Relaxed structures from a DFT study of Al at the coincidence interface of Ir(111) with Si-terminated 3C-SiC(111)

They can include metastable forms and reference structures, such as a clean host or a free molecule. Learned potentials proposed many of the starting structures, and made any amorphous part.

A slab (AlC36Ir72Si36, net moment 5.7 μB), relaxed in r2SCAN with the first 30 atoms held:
145
Lattice="8.1561 4.7089 0 -8.1561 4.7089 0 0 0 34.1" pbc="T T F"
Si -2.704 1.57 14.015
Si -0.006 3.127 14.015
Si -2.704 4.686 14.015
Si 2.734 4.686 14.015
Si -5.423 6.279 14.015
Si 0.014 6.279 14.015
Si -2.725 7.836 14.015
Si 2.713 7.836 14.015
Si 0.015 9.395 14.015
C -1.805 3.128 14.529
C 3.633 3.128 14.529
C 0.914 7.837 14.529
C 0.914 1.558 14.646
C -4.523 4.697 14.616
C 0.914 4.697 14.616
C 6.351 4.697 14.616
C -1.805 6.267 14.646
C 3.633 6.267 14.646
Ir -0.451 0.755 16.574
Ir -4.536 3.142 16.574
Ir -1.805 3.128 16.617
Ir 0.901 3.142 16.574
Ir 3.633 3.128 16.617
Ir -5.864 5.487 16.574
Ir -3.17 5.464 16.574
Ir -0.426 5.486 16.574
Ir 2.267 5.464 16.574
Ir 5.011 5.486 16.574
Ir 0.914 7.837 16.617
Ir -1.818 7.851 16.574
Al 0.911 1.56 4.818
Si 0.017 3.113 6.483
Si -8.14 4.714 6.483
Si -2.712 4.697 6.497
Si 2.725 4.697 6.492
Si -5.448 6.267 6.483
Si 0.009 6.267 6.497
Si 5.447 6.267 6.492
Si -2.712 7.839 6.497
Si 2.726 7.839 6.492
C -1.802 3.128 7.074
C 3.63 3.125 7.074
C -4.526 4.7 7.077
C 0.913 4.695 7.078
C 6.354 4.698 7.077
C -1.805 6.268 7.084
C 3.632 6.268 7.08
C 0.913 7.84 7.074
C 0.914 1.559 7.191
Si 0.914 1.558 9.031
Si -1.803 3.126 8.985
Si 3.63 3.127 8.985
Si -4.526 4.698 8.988
Si 0.915 4.695 8.989
Si 6.353 4.7 8.989
Si -1.805 6.267 8.993
Si 3.632 6.267 8.99
Si 0.915 7.84 8.985
C -0.906 1.561 9.611
C -3.614 3.129 9.593
C 1.826 3.133 9.612
C -6.334 4.69 9.612
C -0.899 4.695 9.596
C 4.538 4.695 9.593
C -3.62 6.269 9.595
C 1.818 6.27 9.593
C -0.896 7.838 9.596
Si -0.905 1.56 11.504
Si -3.616 3.128 11.497
Si 1.824 3.132 11.505
Si -6.334 4.692 11.504
Si -0.899 4.695 11.498
Si 4.538 4.696 11.497
Si -3.619 6.269 11.498
Si 1.819 6.269 11.497
Si -0.897 7.838 11.498
C 0.018 3.127 12.107
C -8.153 4.707 12.107
C -2.715 4.707 12.104
C 2.724 4.71 12.108
C -5.435 6.259 12.107
C 0.001 6.259 12.104
C 5.436 6.259 12.108
C -2.701 7.836 12.104
C 2.738 7.833 12.108
Ir -4.527 4.696 18.726
Ir 0.911 4.696 18.726
Ir 6.348 4.696 18.726
Ir -3.174 2.333 18.791
Ir -0.434 2.338 18.792
Ir 2.263 2.333 18.791
Ir -7.248 4.71 18.792
Ir -1.811 4.71 18.792
Ir 3.626 4.71 18.792
Ir -3.153 7.047 18.792
Ir -0.455 7.042 18.791
Ir 2.284 7.047 18.792
Ir -1.805 1.558 20.984
Ir 0.914 1.558 21.018
Ir -5.88 3.913 20.983
Ir -3.165 3.914 20.984
Ir -0.443 3.913 20.983
Ir 2.272 3.913 20.984
Ir 4.994 3.913 20.983
Ir -4.524 6.267 20.984
Ir -1.805 6.267 21.019
Ir 0.914 6.267 20.984
Ir 3.633 6.267 21.018
Ir -0.447 8.623 20.984
Ir -0.447 0.774 23.223
Ir -4.522 3.128 23.223
Ir -1.805 3.128 23.225
Ir 0.916 3.128 23.223
Ir 3.633 3.128 23.226
Ir -5.883 5.481 23.223
Ir -3.166 5.483 23.223
Ir -0.446 5.481 23.223
Ir 2.272 5.483 23.223
Ir 4.992 5.481 23.223
Ir -1.803 7.837 23.223
Ir 0.914 7.837 23.226
Ir -3.164 2.344 25.432
Ir -0.445 2.344 25.433
Ir 2.273 2.344 25.432
Ir -7.242 4.697 25.433
Ir -4.523 4.698 25.427
Ir -1.805 4.698 25.432
Ir 0.914 4.697 25.427
Ir 3.632 4.698 25.432
Ir 6.351 4.698 25.427
Ir -3.164 7.053 25.433
Ir -0.445 7.053 25.432
Ir 2.273 7.053 25.433
Ir -1.805 1.558 27.602
Ir 0.915 1.559 27.603
Ir -5.881 3.913 27.602
Ir -3.164 3.914 27.602
Ir -0.444 3.913 27.601
Ir 2.273 3.914 27.602
Ir 4.994 3.913 27.601
Ir -4.524 6.267 27.602
Ir -1.804 6.268 27.602
Ir 0.913 6.267 27.602
Ir 3.633 6.268 27.603
Ir -0.445 8.623 27.602
